Relaxed structures from a DFT study of the reaction N-H* + MoF6 → N-MoF5* + HF (first ligand exchange) on β-Si3N4(0001) with 6.0 NH2 and 6.0 NH per nm²

They can include metastable forms and reference structures, such as a clean host or a free molecule. Learned potentials proposed many of the starting structures, and made any amorphous part.

A slab (F6H45MoN69Si45), relaxed in r2SCAN+rVV10 with the first 60 atoms held:
166
Lattice="13.1581 0 0 -6.5791 11.3953 0 0 0 25" pbc="T T F"
H 10.907 0.976 6
H 6.859 1.361 6
H 1.971 1.461 6
H 4.328 4.775 6
H 0.28 5.159 6
H 8.55 5.26 6
H -2.251 8.573 6
H 6.859 8.958 6
H 1.971 9.058 6
H 4.546 1.866 6.36
H -0.657 2.727 6.36
H 9.269 3.005 6.359
H -2.033 5.664 6.36
H 5.922 6.525 6.36
H 2.689 6.803 6.359
H 4.546 9.463 6.36
H -0.657 10.323 6.36
H -3.89 10.602 6.359
N 8.772 0 7.197
Si 10.487 0.212 7.197
Si 7.731 1.379 7.197
Si 1.52 2.207 7.197
N -0.203 2.392 7.197
N 4.609 2.426 7.197
N 8.752 2.779 7.197
N 2.193 3.798 7.197
Si 3.908 4.011 7.197
Si 1.152 5.177 7.197
Si 8.099 6.006 7.197
N -1.97 6.225 7.197
N 6.376 6.191 7.197
N 2.173 6.577 7.197
N -4.386 7.597 7.197
Si -2.672 7.809 7.197
Si 7.731 8.975 7.197
Si 1.52 9.804 7.197
N -0.203 9.989 7.197
N 4.609 10.023 7.197
N -4.406 10.375 7.197
N 4.386 0 8.649
N 10.985 1.02 8.649
N 1.97 1.372 8.649
N 6.783 1.406 8.649
Si 5.059 1.591 8.649
Si -1.152 2.42 8.649
Si 9.251 3.586 8.649
N -2.193 3.799 8.649
N 4.406 4.818 8.649
N 0.203 5.205 8.649
N 8.549 5.171 8.649
Si -1.52 5.389 8.649
Si 5.427 6.218 8.649
Si 2.672 7.384 8.649
N 4.386 7.597 8.649
N -2.173 8.617 8.649
N 1.97 8.969 8.649
N 6.782 9.003 8.649
Si 5.059 9.188 8.649
Si -1.152 10.017 8.649
Si -3.908 11.183 8.649
Si 10.494 0.203 10.104
Si 7.739 1.391 10.104
Si 1.504 2.211 10.101
N -0.221 2.393 10.095
N 4.62 2.415 10.093
N 8.761 2.791 10.095
N 2.192 3.801 10.128
Si 3.914 3.999 10.102
Si 1.156 5.188 10.103
Si 8.086 6.005 10.103
N -1.96 6.212 10.095
N 6.362 6.189 10.093
N 2.18 6.591 10.094
N -4.385 7.596 10.128
Si -2.665 7.796 10.102
Si 7.739 8.986 10.103
Si 1.506 9.803 10.1
N -0.218 9.986 10.095
N 4.613 10.009 10.096
N -4.401 10.39 10.092
N 2.192 11.391 10.135
Si 2.683 7.39 11.548
Si -1.181 10.014 11.543
N 4.379 0.008 11.635
N 10.985 1.004 11.558
N 1.951 1.384 11.553
N 6.798 1.417 11.559
Si 5.078 1.591 11.555
Si -1.164 2.41 11.559
Si 9.246 3.602 11.56
N -2.193 3.802 11.65
N 4.411 4.798 11.556
N 0.218 5.231 11.56
N 8.527 5.173 11.558
Si -1.505 5.39 11.561
Si 5.42 6.2 11.555
N 4.393 7.595 11.636
N -2.168 8.601 11.556
N 1.943 8.961 11.57
N 6.798 9.013 11.557
Si 5.082 9.182 11.552
Si -3.92 11.207 11.551
N -0.153 2.432 12.935
N 4.576 2.45 12.94
N 8.756 2.721 12.94
N 6.418 6.217 12.94
N -2.022 6.26 12.939
N 2.208 6.517 12.948
N -0.179 10.062 12.929
N 4.556 10.05 12.924
N -4.413 10.332 12.928
Si 10.486 0.23 13.032
Si 7.722 1.368 13.029
Si 1.541 2.212 13.022
Si 3.909 4.018 13.026
Si 1.148 5.155 13.023
Si 8.112 6.007 13.023
Si -2.692 7.832 13.022
Si 7.725 8.968 13.026
Si 1.509 9.842 12.989
N 2.202 3.801 13.172
N 8.765 7.597 13.174
N 2.196 11.387 13.181
H 4.17 1.82 13.631
H 9.507 2.68 13.63
H -0.491 3.102 13.625
H -2.443 5.627 13.62
H 3.005 6.391 13.58
H 6.058 6.875 13.629
H -3.672 10.306 13.628
H -0.496 10.784 13.579
H 4.432 9.434 13.718
H 1.725 7.813 14.058
N 10.926 1.133 14.425
N 6.737 1.263 14.439
N 2.104 1.386 14.427
N 4.331 4.92 14.424
N 0.145 5.106 14.422
N 8.681 5.181 14.426
N -2.285 8.752 14.421
N 6.762 8.919 14.448
H 11.901 1.371 14.534
H -0.547 5.838 14.508
N 1.645 8.775 14.461
H 1.776 0.445 14.588
H 6.081 2.005 14.631
H 8.374 4.232 14.583
H 5.292 5.158 14.612
H -1.346 9.083 14.56
H 6.173 9.693 14.712
H 0.713 8.818 14.865
F 3.969 8.058 14.99
H 10.527 0.788 15.287
H 7.224 0.964 15.273
H 2.074 1.933 15.276
H 3.795 4.767 15.264
H 0.659 5.009 15.288
H 8.671 5.719 15.281
H -2.72 8.473 15.287
H 7.18 8.498 15.264
F 2.837 10.498 15.943
F 2.188 6.924 16.132
Mo 2.834 8.676 16.352
F 1.094 9.155 16.889
F 4.525 9.198 16.952
F 2.828 8.094 18.107

A slab (F6H45MoN69Si45), relaxed in r2SCAN+rVV10 with the first 60 atoms held:
166
Lattice="13.1581 0 0 -6.5791 11.3953 0 0 0 25" pbc="T T F"
H 10.907 0.976 6
H 6.859 1.361 6
H 1.971 1.461 6
H 4.328 4.775 6
H 0.28 5.159 6
H 8.55 5.26 6
H -2.251 8.573 6
H 6.859 8.958 6
H 1.971 9.058 6
H 4.546 1.866 6.36
H -0.657 2.727 6.36
H 9.269 3.005 6.359
H -2.033 5.664 6.36
H 5.922 6.525 6.36
H 2.689 6.803 6.359
H 4.546 9.463 6.36
H -0.657 10.323 6.36
H -3.89 10.602 6.359
N 8.772 0 7.197
Si 10.487 0.212 7.197
Si 7.731 1.379 7.197
Si 1.52 2.207 7.197
N -0.203 2.392 7.197
N 4.609 2.426 7.197
N 8.752 2.779 7.197
N 2.193 3.798 7.197
Si 3.908 4.011 7.197
Si 1.152 5.177 7.197
Si 8.099 6.006 7.197
N -1.97 6.225 7.197
N 6.376 6.191 7.197
N 2.173 6.577 7.197
N -4.386 7.597 7.197
Si -2.672 7.809 7.197
Si 7.731 8.975 7.197
Si 1.52 9.804 7.197
N -0.203 9.989 7.197
N 4.609 10.023 7.197
N -4.406 10.375 7.197
N 4.386 0 8.649
N 10.985 1.02 8.649
N 1.97 1.372 8.649
N 6.783 1.406 8.649
Si 5.059 1.591 8.649
Si -1.152 2.42 8.649
Si 9.251 3.586 8.649
N -2.193 3.799 8.649
N 4.406 4.818 8.649
N 0.203 5.205 8.649
N 8.549 5.171 8.649
Si -1.52 5.389 8.649
Si 5.427 6.218 8.649
Si 2.672 7.384 8.649
N 4.386 7.597 8.649
N -2.173 8.617 8.649
N 1.97 8.969 8.649
N 6.782 9.003 8.649
Si 5.059 9.188 8.649
Si -1.152 10.017 8.649
Si -3.908 11.183 8.649
Si 10.494 0.202 10.104
Si 7.739 1.391 10.104
Si 1.504 2.21 10.101
N -0.221 2.393 10.094
N 4.621 2.415 10.094
N 8.761 2.792 10.095
N 2.192 3.801 10.127
Si 3.914 3.999 10.103
Si 1.156 5.188 10.101
Si 8.086 6.005 10.103
N -1.961 6.212 10.094
N 6.361 6.189 10.094
N 2.179 6.591 10.093
N -4.385 7.596 10.129
Si -2.665 7.796 10.102
Si 7.739 8.986 10.103
Si 1.507 9.804 10.101
N -0.218 9.986 10.095
N 4.613 10.009 10.096
N -4.399 10.389 10.092
N 2.193 11.392 10.136
Si 2.681 7.391 11.548
Si -1.177 10.012 11.545
N 4.382 0.006 11.636
N 10.985 1.003 11.558
N 1.953 1.382 11.552
N 6.799 1.417 11.56
Si 5.079 1.59 11.555
Si -1.165 2.41 11.558
Si 9.245 3.603 11.56
N -2.194 3.802 11.649
N 4.411 4.799 11.558
N 0.216 5.229 11.557
N 8.526 5.174 11.559
Si -1.507 5.39 11.56
Si 5.42 6.201 11.556
N 4.391 7.595 11.637
N -2.166 8.601 11.557
N 1.946 8.964 11.571
N 6.797 9.015 11.557
Si 5.08 9.183 11.554
Si -3.917 11.205 11.55
N -0.15 2.434 12.93
N 4.575 2.449 12.94
N 8.755 2.723 12.941
N 6.417 6.219 12.942
N -2.022 6.26 12.938
N 2.201 6.514 12.947
N -0.172 10.06 12.931
N 4.554 10.051 12.926
N -4.409 10.331 12.927
Si 10.488 0.234 13.036
Si 7.722 1.37 13.031
Si 1.542 2.21 13.019
Si 3.908 4.017 13.028
Si 1.144 5.149 13.019
Si 8.111 6.007 13.025
Si -2.692 7.831 13.021
Si 7.725 8.969 13.024
Si 1.518 9.844 12.993
N 2.201 3.798 13.17
N 8.764 7.598 13.177
N 2.198 11.391 13.196
H 4.168 1.819 13.63
H 9.51 2.678 13.627
H -0.484 3.112 13.616
H -2.439 5.627 13.622
H 3.004 6.382 13.57
H 6.057 6.879 13.63
H -3.668 10.302 13.625
H -0.492 10.781 13.582
H 4.4 9.438 13.718
H 1.714 7.814 14.037
N 10.925 1.168 14.411
N 6.73 1.27 14.438
N 2.104 1.384 14.425
N 4.324 4.916 14.427
N 0.139 5.09 14.415
N 8.681 5.181 14.427
N -2.281 8.751 14.42
N 6.757 8.928 14.445
H 11.9 1.413 14.508
H -0.539 5.833 14.518
N 1.661 8.773 14.456
H 1.779 0.442 14.586
H 6.071 2.012 14.618
H 8.374 4.232 14.58
H 5.275 5.186 14.614
H -1.336 9.071 14.553
H 6.167 9.711 14.681
H 0.737 8.822 14.878
F 3.968 7.916 14.956
H 10.547 0.818 15.28
H 7.217 0.991 15.28
H 2.076 1.932 15.274
H 3.789 4.774 15.271
H 0.653 4.971 15.278
H 8.658 5.718 15.283
H -2.707 8.463 15.288
H 7.196 8.545 15.269
F 3.508 10.151 15.712
F 1.729 7.026 16.242
Mo 2.861 8.514 16.35
F 1.244 9.311 16.87
F 3.888 7.21 17.193
F 3.351 9.344 17.933

A slab (F6H45MoN69Si45), relaxed in r2SCAN+rVV10 with the first 60 atoms held:
166
Lattice="13.1581 0 0 -6.5791 11.3953 0 0 0 25" pbc="T T F"
H 10.907 0.976 6
H 6.859 1.361 6
H 1.971 1.461 6
H 4.328 4.775 6
H 0.28 5.159 6
H 8.55 5.26 6
H -2.251 8.573 6
H 6.859 8.958 6
H 1.971 9.058 6
H 4.546 1.866 6.36
H -0.657 2.727 6.36
H 9.269 3.005 6.359
H -2.033 5.664 6.36
H 5.922 6.525 6.36
H 2.689 6.803 6.359
H 4.546 9.463 6.36
H -0.657 10.323 6.36
H -3.89 10.602 6.359
N 8.772 0 7.197
Si 10.487 0.212 7.197
Si 7.731 1.379 7.197
Si 1.52 2.207 7.197
N -0.203 2.392 7.197
N 4.609 2.426 7.197
N 8.752 2.779 7.197
N 2.193 3.798 7.197
Si 3.908 4.011 7.197
Si 1.152 5.177 7.197
Si 8.099 6.006 7.197
N -1.97 6.225 7.197
N 6.376 6.191 7.197
N 2.173 6.577 7.197
N -4.386 7.597 7.197
Si -2.672 7.809 7.197
Si 7.731 8.975 7.197
Si 1.52 9.804 7.197
N -0.203 9.989 7.197
N 4.609 10.023 7.197
N -4.406 10.375 7.197
N 4.386 0 8.649
N 10.985 1.02 8.649
N 1.97 1.372 8.649
N 6.783 1.406 8.649
Si 5.059 1.591 8.649
Si -1.152 2.42 8.649
Si 9.251 3.586 8.649
N -2.193 3.799 8.649
N 4.406 4.818 8.649
N 0.203 5.205 8.649
N 8.549 5.171 8.649
Si -1.52 5.389 8.649
Si 5.427 6.218 8.649
Si 2.672 7.384 8.649
N 4.386 7.597 8.649
N -2.173 8.617 8.649
N 1.97 8.969 8.649
N 6.782 9.003 8.649
Si 5.059 9.188 8.649
Si -1.152 10.017 8.649
Si -3.908 11.183 8.649
N 8.773 0 10.124
Si 10.493 0.2 10.107
Si 7.74 1.39 10.105
Si 1.506 2.21 10.105
N -0.22 2.391 10.093
N 4.618 2.414 10.09
N 8.76 2.794 10.094
N 2.193 3.8 10.125
Si 3.914 3.999 10.107
Si 1.16 5.189 10.107
Si 8.084 6.007 10.107
N -1.96 6.211 10.094
N 6.358 6.188 10.095
N 2.18 6.593 10.095
N -4.387 7.596 10.124
Si -2.667 7.796 10.105
Si 7.738 8.986 10.106
Si 1.507 9.805 10.106
N -0.218 9.986 10.09
N 4.619 10.009 10.095
N -4.4 10.389 10.09
N 4.386 -0.001 11.627
N 10.989 1.001 11.558
N 1.95 1.378 11.553
N 6.797 1.421 11.553
Si 5.078 1.582 11.551
Si -1.165 2.406 11.561
Si 9.245 3.605 11.561
N -2.193 3.799 11.644
N 4.413 4.795 11.56
N 0.219 5.22 11.559
N 8.529 5.177 11.559
Si -1.5 5.386 11.562
Si 5.413 6.204 11.563
Si 2.666 7.404 11.563
N 4.386 7.597 11.642
N -2.168 8.597 11.553
N 1.948 8.975 11.558
N 6.798 9.02 11.557
Si 5.079 9.183 11.563
Si -1.168 10.003 11.552
Si -3.912 11.203 11.552
N -0.157 2.417 12.936
N 4.557 2.439 12.925
N 8.751 2.727 12.938
N 6.42 6.222 12.941
N -2.015 6.253 12.938
N 2.179 6.523 12.941
N -0.165 10.024 12.927
N 4.56 10.047 12.939
N -4.397 10.325 12.927
Si 10.475 0.225 13.028
Si 7.721 1.366 13.025
Si 1.537 2.205 13.025
Si 3.9 4.011 13.027
Si 1.149 5.161 13.029
Si 8.114 6.011 13.028
Si -2.68 7.826 13.025
Si 7.73 8.968 13.025
Si 1.527 9.811 13.025
N 8.769 0.003 13.172
N 2.194 3.795 13.176
N -4.385 7.6 13.172
H 4.169 1.808 13.624
H 9.499 2.69 13.63
H -0.502 3.081 13.63
H -2.419 5.623 13.63
H 2.918 6.512 13.642
H 6.065 6.879 13.636
H 4.181 9.415 13.643
H -3.656 10.303 13.626
H -0.516 10.68 13.623
N 10.913 1.123 14.434
N 6.721 1.295 14.428
N 2.096 1.376 14.429
N 4.36 4.86 14.442
N 0.151 5.089 14.433
N 8.675 5.185 14.434
N -2.243 8.727 14.428
N 6.76 8.924 14.435
N 2.049 8.995 14.439
H 1.766 0.436 14.595
H 11.895 1.311 14.575
H 6.071 2.05 14.59
H 8.357 4.238 14.58
H 5.326 5.102 14.596
H -0.507 5.839 14.585
H 1.75 8.047 14.611
H -1.266 8.914 14.593
H 6.088 9.653 14.62
H 10.488 0.787 15.287
H 7.202 1.036 15.278
H 2.091 1.923 15.278
H 3.88 4.647 15.304
H 0.636 4.85 15.286
H 8.613 5.724 15.288
H -2.714 8.447 15.278
H 7.186 8.579 15.282
H 2.072 9.533 15.292
F 4.357 7.537 15.362
F 4.804 9.551 16.907
F 6.314 7.394 17.07
Mo 4.487 7.738 17.179
F 2.665 8.076 17.27
F 4.157 5.922 17.38
F 4.638 7.958 18.993

A slab (F6H45MoN69Si45, net moment 1 μB), relaxed in r2SCAN+rVV10 with the first 60 atoms held:
166
Lattice="13.1581 0 0 -6.5791 11.3953 0 0 0 25" pbc="T T F"
H 10.907 0.976 6
H 6.859 1.361 6
H 1.971 1.461 6
H 4.328 4.775 6
H 0.28 5.159 6
H 8.55 5.26 6
H -2.251 8.573 6
H 6.859 8.958 6
H 1.971 9.058 6
H 4.546 1.866 6.36
H -0.657 2.727 6.36
H 9.269 3.005 6.359
H -2.033 5.664 6.36
H 5.922 6.525 6.36
H 2.689 6.803 6.359
H 4.546 9.463 6.36
H -0.657 10.323 6.36
H -3.89 10.602 6.359
N 8.772 0 7.197
Si 10.487 0.212 7.197
Si 7.731 1.379 7.197
Si 1.52 2.207 7.197
N -0.203 2.392 7.197
N 4.609 2.426 7.197
N 8.752 2.779 7.197
N 2.193 3.798 7.197
Si 3.908 4.011 7.197
Si 1.152 5.177 7.197
Si 8.099 6.006 7.197
N -1.97 6.225 7.197
N 6.376 6.191 7.197
N 2.173 6.577 7.197
N -4.386 7.597 7.197
Si -2.672 7.809 7.197
Si 7.731 8.975 7.197
Si 1.52 9.804 7.197
N -0.203 9.989 7.197
N 4.609 10.023 7.197
N -4.406 10.375 7.197
N 4.386 0 8.649
N 10.985 1.02 8.649
N 1.97 1.372 8.649
N 6.783 1.406 8.649
Si 5.059 1.591 8.649
Si -1.152 2.42 8.649
Si 9.251 3.586 8.649
N -2.193 3.799 8.649
N 4.406 4.818 8.649
N 0.203 5.205 8.649
N 8.549 5.171 8.649
Si -1.52 5.389 8.649
Si 5.427 6.218 8.649
Si 2.672 7.384 8.649
N 4.386 7.597 8.649
N -2.173 8.617 8.649
N 1.97 8.969 8.649
N 6.782 9.003 8.649
Si 5.059 9.188 8.649
Si -1.152 10.017 8.649
Si -3.908 11.183 8.649
N 8.773 0 10.121
Si 10.493 0.2 10.109
Si 7.74 1.389 10.106
Si 1.506 2.211 10.106
N -0.22 2.392 10.093
N 4.618 2.414 10.089
N 8.76 2.794 10.094
N 2.193 3.8 10.122
Si 3.914 4 10.109
Si 1.16 5.189 10.108
Si 8.084 6.007 10.109
N -1.96 6.21 10.093
N 6.358 6.188 10.095
N 2.18 6.593 10.095
N 8.771 7.596 10.121
Si -2.667 7.796 10.106
Si 7.738 8.986 10.108
Si 1.507 9.805 10.108
N -0.218 9.986 10.089
N 4.619 10.009 10.094
N -4.4 10.389 10.089
N 10.989 1 11.558
N 1.95 1.378 11.552
N 6.797 1.422 11.552
Si 5.079 1.582 11.552
Si -1.165 2.405 11.562
Si 9.245 3.606 11.564
N -2.193 3.799 11.642
N 4.413 4.794 11.561
N 0.22 5.22 11.559
N 8.528 5.177 11.559
Si -1.5 5.386 11.563
Si 5.412 6.203 11.565
Si 2.666 7.405 11.565
N 4.386 7.597 11.638
N -2.168 8.596 11.552
N 1.947 8.975 11.559
N 6.799 9.021 11.557
Si 5.08 9.183 11.565
Si -1.168 10.002 11.553
Si -3.911 11.204 11.552
N -2.193 11.394 11.622
N -0.157 2.417 12.936
N 4.557 2.437 12.923
N 8.751 2.727 12.938
N 6.419 6.223 12.94
N -2.015 6.253 12.937
N 2.178 6.523 12.94
N -0.165 10.024 12.925
N 4.56 10.047 12.937
N -4.396 10.327 12.924
Si 10.475 0.223 13.03
Si 7.72 1.365 13.027
Si 1.537 2.205 13.027
Si 3.902 4.01 13.033
Si 1.15 5.161 13.03
Si 8.113 6.013 13.031
Si -2.681 7.826 13.027
Si 7.73 8.97 13.032
Si 1.526 9.81 13.03
N 8.768 0.003 13.168
N 2.194 3.794 13.172
N -4.385 7.601 13.168
H 4.175 1.807 13.626
H 9.496 2.691 13.633
H -0.502 3.078 13.632
H -2.416 5.625 13.633
H 2.914 6.519 13.645
H 6.059 6.872 13.639
H 4.194 9.415 13.648
H -3.66 10.311 13.628
H -0.52 10.671 13.627
N 10.912 1.121 14.435
N 6.721 1.294 14.428
N 2.096 1.375 14.429
N 4.359 4.85 14.445
N 0.152 5.087 14.433
N 8.674 5.188 14.436
N -2.244 8.726 14.429
N 6.769 8.931 14.439
N 2.044 9 14.441
H 1.761 0.439 14.601
H 11.895 1.306 14.575
H 6.075 2.051 14.597
H 8.352 4.243 14.585
H 5.317 5.114 14.61
H -0.503 5.84 14.588
H 1.768 8.049 14.627
H -1.267 8.907 14.603
H 6.089 9.645 14.641
H 10.493 0.777 15.289
H 7.197 1.021 15.277
H 2.103 1.925 15.277
H 3.854 4.693 15.303
H 0.637 4.847 15.286
H 8.612 5.729 15.289
F 4.357 7.536 15.335
H -2.728 8.462 15.276
H 7.154 8.524 15.278
H 2.128 9.534 15.292
F 4.829 9.569 16.858
F 6.33 7.376 17.031
Mo 4.499 7.752 17.159
F 2.673 8.112 17.254
F 4.141 5.932 17.357
F 4.677 7.994 18.966

A slab (F6H45MoN69Si45), relaxed in r2SCAN+rVV10 with the first 60 atoms held:
166
Lattice="13.1581 0 0 -6.5791 11.3953 0 0 0 25" pbc="T T F"
H 10.907 0.976 6
H 6.859 1.361 6
H 1.971 1.461 6
H 4.328 4.775 6
H 0.28 5.159 6
H 8.55 5.26 6
H -2.251 8.573 6
H 6.859 8.958 6
H 1.971 9.058 6
H 4.546 1.866 6.36
H -0.657 2.727 6.36
H 9.268 3.005 6.359
H -2.033 5.664 6.36
H 5.922 6.525 6.36
H 2.69 6.803 6.359
H 4.546 9.463 6.36
H -0.657 10.323 6.36
H -3.89 10.602 6.359
N 8.772 0 7.197
Si 10.487 0.212 7.197
Si 7.731 1.378 7.197
Si 1.52 2.207 7.197
N -0.203 2.392 7.197
N 4.609 2.426 7.197
N 8.752 2.779 7.197
N 2.193 3.798 7.197
Si 3.908 4.011 7.197
Si 1.152 5.177 7.197
Si 8.099 6.006 7.197
N -1.97 6.225 7.197
N 6.376 6.19 7.197
N 2.173 6.577 7.197
N -4.386 7.597 7.197
Si -2.672 7.809 7.197
Si 7.731 8.975 7.197
Si 1.52 9.804 7.197
N -0.203 9.989 7.197
N 4.609 10.023 7.197
N -4.406 10.375 7.197
N 4.386 0 8.649
N 10.985 1.02 8.649
N 1.97 1.372 8.649
N 6.782 1.406 8.649
Si 5.059 1.591 8.649
Si -1.152 2.42 8.649
Si 9.251 3.586 8.649
N -2.193 3.798 8.649
N 4.406 4.818 8.649
N 0.203 5.205 8.649
N 8.549 5.171 8.649
Si -1.52 5.39 8.649
Si 5.427 6.218 8.649
Si 2.672 7.384 8.649
N 4.386 7.597 8.649
N -2.173 8.617 8.649
N 1.97 8.969 8.649
N 6.782 9.003 8.649
Si 5.059 9.188 8.649
Si -1.152 10.017 8.649
Si -3.908 11.183 8.649
N 8.772 -0.001 10.127
Si 10.491 0.2 10.104
Si 7.737 1.388 10.102
Si 1.513 2.207 10.104
N -0.216 2.396 10.101
N 4.618 2.412 10.094
N 8.758 2.791 10.093
N 2.193 3.8 10.127
Si 3.917 3.997 10.104
Si 1.161 5.188 10.094
Si 8.082 6.008 10.101
N -1.963 6.214 10.09
N 6.357 6.19 10.096
N 2.176 6.593 10.1
N -4.388 7.598 10.127
Si -2.668 7.801 10.101
Si 7.737 8.989 10.103
Si 1.507 9.804 10.104
N -0.217 9.987 10.094
N 4.617 10.009 10.097
N -4.4 10.391 10.095
Si -1.515 5.381 11.542
N 10.979 1.004 11.562
N 1.975 1.387 11.555
N 6.796 1.418 11.555
Si 5.076 1.583 11.556
Si -1.167 2.405 11.556
Si 9.238 3.603 11.552
N 10.959 3.796 11.646
N 4.406 4.796 11.557
N 0.211 5.21 11.551
N 8.533 5.179 11.553
Si 5.411 6.201 11.56
Si 2.661 7.404 11.564
N -2.166 8.599 11.553
N 1.955 8.978 11.56
N 6.793 9.015 11.556
Si 5.075 9.179 11.557
Si -1.159 10.003 11.558
Si -3.909 11.2 11.557
N -2.189 11.391 11.647
N 4.38 7.593 11.655
N -0.15 2.402 12.931
N 4.569 2.447 12.936
N 8.745 2.726 12.934
N -2.042 6.244 12.93
N 6.423 6.209 12.934
N -0.154 10.004 12.939
N 4.572 10.047 12.942
N -4.408 10.322 12.936
Si 10.471 0.214 13.021
Si 7.715 1.361 13.024
Si 1.546 2.194 13.034
Si 3.916 4.02 13.034
Si 1.182 5.143 12.981
Si 8.112 6.01 13.018
N 2.148 6.535 12.955
Si -2.688 7.837 13.018
Si 7.719 8.96 13.023
Si 1.539 9.803 13.032
N 8.77 0.005 13.177
N 2.2 3.792 13.177
N -4.388 7.598 13.172
H 4.182 1.82 13.639
H -2.55 5.62 13.564
H 6.066 6.853 13.638
H 4.153 9.415 13.625
H -3.658 10.286 13.627
H -0.517 10.644 13.643
H 9.462 2.768 13.652
H 2.882 6.524 13.663
H -0.691 2.362 13.786
H -0.643 5.929 14.145
H -0.509 4.327 14.314
N 6.73 1.295 14.434
N 2.078 1.378 14.446
N 4.369 4.904 14.425
N 0.037 5.186 14.369
N 8.696 5.184 14.416
N -2.24 8.717 14.429
N 6.729 8.876 14.431
N 2.121 8.995 14.438
N 10.964 1.062 14.462
H 1.806 0.416 14.579
H 6.069 2.036 14.61
H 8.347 4.259 14.616
H 5.341 5.087 14.61
H -1.253 8.859 14.591
H 6.041 9.596 14.589
H 1.761 8.08 14.667
H 11.878 0.837 14.834
H 10.292 1.008 15.216
H 7.181 0.983 15.282
H 1.997 1.918 15.297
H 3.821 4.785 15.263
H 8.783 5.735 15.258
H -2.678 8.376 15.274
H 7.207 8.62 15.283
H 2.141 9.574 15.267
F 2.051 5.817 15.845
F 0.042 7.105 15.984
F 0.587 3.524 16.131
F -1.414 4.865 16.348
Mo 0.384 5.348 16.557
F 1.528 4.759 17.895
F -0.367 6.094 18.077

A slab (H45N69Si45), relaxed in r2SCAN+rVV10 with the first 60 atoms held:
159
Lattice="13.1581 0 0 -6.5791 11.3953 0 0 0 25" pbc="T T F"
H 10.907 0.976 6
H 6.859 1.361 6
H 1.971 1.461 6
H 4.328 4.775 6
H 0.28 5.159 6
H 8.55 5.26 6
H -2.251 8.573 6
H 6.859 8.958 6
H 1.971 9.058 6
H 4.546 1.866 6.36
H -0.657 2.727 6.36
H 9.268 3.005 6.359
H -2.033 5.664 6.36
H 5.922 6.525 6.36
H 2.69 6.803 6.359
H 4.546 9.463 6.36
H -0.657 10.323 6.36
H -3.89 10.602 6.359
N 8.772 0 7.197
Si 10.487 0.212 7.197
Si 7.731 1.378 7.197
Si 1.52 2.207 7.197
N -0.203 2.392 7.197
N 4.609 2.426 7.197
N 8.752 2.779 7.197
N 2.193 3.798 7.197
Si 3.908 4.011 7.197
Si 1.152 5.177 7.197
Si 8.099 6.006 7.197
N -1.97 6.225 7.197
N 6.376 6.19 7.197
N 2.173 6.577 7.197
N -4.386 7.597 7.197
Si -2.672 7.809 7.197
Si 7.731 8.975 7.197
Si 1.52 9.804 7.197
N -0.203 9.989 7.197
N 4.609 10.023 7.197
N -4.406 10.375 7.197
N 4.386 0 8.649
N 10.985 1.02 8.649
N 1.97 1.372 8.649
N 6.782 1.406 8.649
Si 5.059 1.591 8.649
Si -1.152 2.42 8.649
Si 9.251 3.586 8.649
N -2.193 3.798 8.649
N 4.406 4.818 8.649
N 0.203 5.205 8.649
N 8.549 5.171 8.649
Si -1.52 5.39 8.649
Si 5.427 6.218 8.649
Si 2.672 7.384 8.649
N 4.386 7.597 8.649
N -2.173 8.617 8.649
N 1.97 8.969 8.649
N 6.782 9.003 8.649
Si 5.059 9.188 8.649
Si -1.152 10.017 8.649
Si -3.908 11.183 8.649
N 8.772 0 10.131
Si 10.493 0.2 10.102
Si 7.738 1.39 10.102
Si 1.506 2.208 10.102
N -0.219 2.391 10.095
N 4.617 2.413 10.095
N 8.759 2.792 10.095
N 2.193 3.799 10.131
Si 3.914 3.999 10.102
Si 1.159 5.189 10.102
Si 8.085 6.006 10.102
N -1.962 6.212 10.095
N 6.36 6.19 10.095
N 2.181 6.591 10.095
N -4.386 7.597 10.131
Si -2.665 7.797 10.102
Si 7.738 8.987 10.102
Si 1.506 9.805 10.102
N -0.219 9.989 10.095
N 4.617 10.01 10.095
N -4.399 10.389 10.095
N 4.386 0 11.649
N 10.99 1.003 11.556
N 1.953 1.376 11.556
N 6.795 1.42 11.556
Si 5.075 1.587 11.556
Si -1.163 2.408 11.557
Si 9.246 3.601 11.556
N -2.193 3.798 11.649
N 4.411 4.801 11.557
N 0.216 5.218 11.556
N 8.531 5.175 11.556
Si -1.504 5.386 11.557
Si 5.416 6.207 11.557
Si 2.667 7.4 11.557
N 4.385 7.597 11.649
N -2.168 8.6 11.556
N 1.952 8.973 11.556
N 6.794 9.016 11.556
Si 5.075 9.184 11.556
Si -1.163 10.005 11.556
Si -3.912 11.199 11.556
N -0.157 2.419 12.938
N 4.563 2.453 12.938
N 8.754 2.725 12.938
N 6.422 6.218 12.939
N -2.018 6.251 12.939
N 2.172 6.524 12.939
N -0.157 10.017 12.938
N 4.562 10.049 12.938
N -4.405 10.322 12.938
Si 10.477 0.227 13.019
Si 7.723 1.363 13.019
Si 1.537 2.209 13.019
Si 3.897 4.026 13.02
Si 1.144 5.16 13.02
Si 8.116 6.008 13.019
Si -2.682 7.824 13.019
Si 7.723 8.96 13.019
Si 1.537 9.806 13.019
N 8.772 0 13.184
N 2.193 3.798 13.184
N -4.387 7.597 13.184
H 4.146 1.82 13.62
H 9.511 2.679 13.619
H -0.497 3.097 13.62
H -2.437 5.618 13.62
H 2.927 6.482 13.622
H 6.082 6.895 13.621
H 4.146 9.417 13.621
H -3.649 10.277 13.62
H -0.497 10.693 13.621
N 10.916 1.129 14.427
N 6.722 1.293 14.427
N 2.099 1.377 14.427
N 4.337 4.927 14.428
N 0.142 5.089 14.426
N 8.678 5.175 14.426
N -2.243 8.726 14.427
N 6.722 8.889 14.427
N 2.098 8.974 14.428
H 1.786 0.427 14.563
H 11.896 1.331 14.564
H 6.055 2.04 14.56
H 8.367 4.223 14.556
H 5.317 5.13 14.564
H -0.526 5.833 14.566
H 1.782 8.025 14.565
H -1.263 8.93 14.561
H 6.054 9.636 14.561
H 10.482 0.807 15.281
H 7.217 1.082 15.282
H 2.042 1.913 15.281
H 3.901 4.61 15.281
H 0.628 4.858 15.281
H 8.608 5.708 15.282
H -2.674 8.402 15.281
H 7.218 8.678 15.282
H 2.037 9.512 15.281
